Relaxed point defects in Al2CuPd (Fm-3m)

Each is one defect in a periodic cell, named by the atoms that it adds and removes. Nearby atoms may have rearranged, and its site needn't be the most stable one. Unless it was free, the lattice is the bulk crystal's, which may come from another functional.

One Cu vacancy (Al32Cu15Pd16), relaxed in r2SCAN:
63
Lattice="-6.0137 6.0137 -6.0137 6.0137 6.0137 -6.0137 6.0137 -6.0137 -6.0137" pbc="T T T"
Al 4.505 4.505 -13.529
Cu 2.991 2.991 -12.027
Pd 6.014 3.007 -12.027
Pd 3.007 6.014 -12.027
Al 1.464 1.464 -10.563
Al 4.512 1.509 -10.519
Al 7.516 1.509 -10.519
Al 1.509 4.512 -10.519
Al 4.505 4.505 -10.526
Al 1.509 7.516 -10.519
Pd 0 0 -9.011
Cu 2.991 0 -9.036
Pd 6.014 0 -9.021
Cu 9.036 0 -9.036
Cu 0 2.991 -9.036
Pd 3.007 3.007 -9.021
Cu 6.014 3.023 -9.005
Pd 0 6.014 -9.021
Cu 3.023 6.014 -9.005
Cu 0 9.036 -9.036
Al 1.509 -1.509 -7.516
Al 4.505 -1.502 -7.522
Al 7.522 -1.502 -7.522
Al -1.509 1.509 -7.516
Al 1.509 1.509 -7.516
Al 4.505 1.502 -7.522
Al 7.522 1.502 -7.522
Al -1.502 4.505 -7.522
Al 1.502 4.505 -7.522
Al 4.55 4.55 -7.478
Al -1.502 7.522 -7.522
Al 1.502 7.522 -7.522
Cu 3.023 -3.023 -6.014
Pd 6.014 -2.998 -6.014
Cu 0 0 -6.014
Pd 3.007 0 -6.014
Cu 6.014 0 -6.014
Cu -3.023 3.023 -6.014
Pd 0 3.007 -6.014
Cu 3.023 3.023 -6.014
Pd 6.014 2.998 -6.014
Pd -2.998 6.014 -6.014
Cu 0 6.014 -6.014
Pd 2.998 6.014 -6.014
Al 4.55 -4.55 -4.55
Al 1.509 -1.509 -4.512
Al 4.505 -1.502 -4.505
Al -1.509 1.509 -4.512
Al 1.509 1.509 -4.512
Al 4.505 1.502 -4.505
Al -4.55 4.55 -4.55
Al -1.502 4.505 -4.505
Al 1.502 4.505 -4.505
Al 4.55 4.55 -4.55
Pd 3.007 -3.007 -3.007
Pd 0 0 -3.016
Cu 2.991 0 -2.991
Pd -3.007 3.007 -3.007
Cu 0 2.991 -2.991
Pd 3.007 3.007 -3.007
Al 1.464 -1.464 -1.464
Al -1.464 1.464 -1.464
Al 1.464 1.464 -1.464
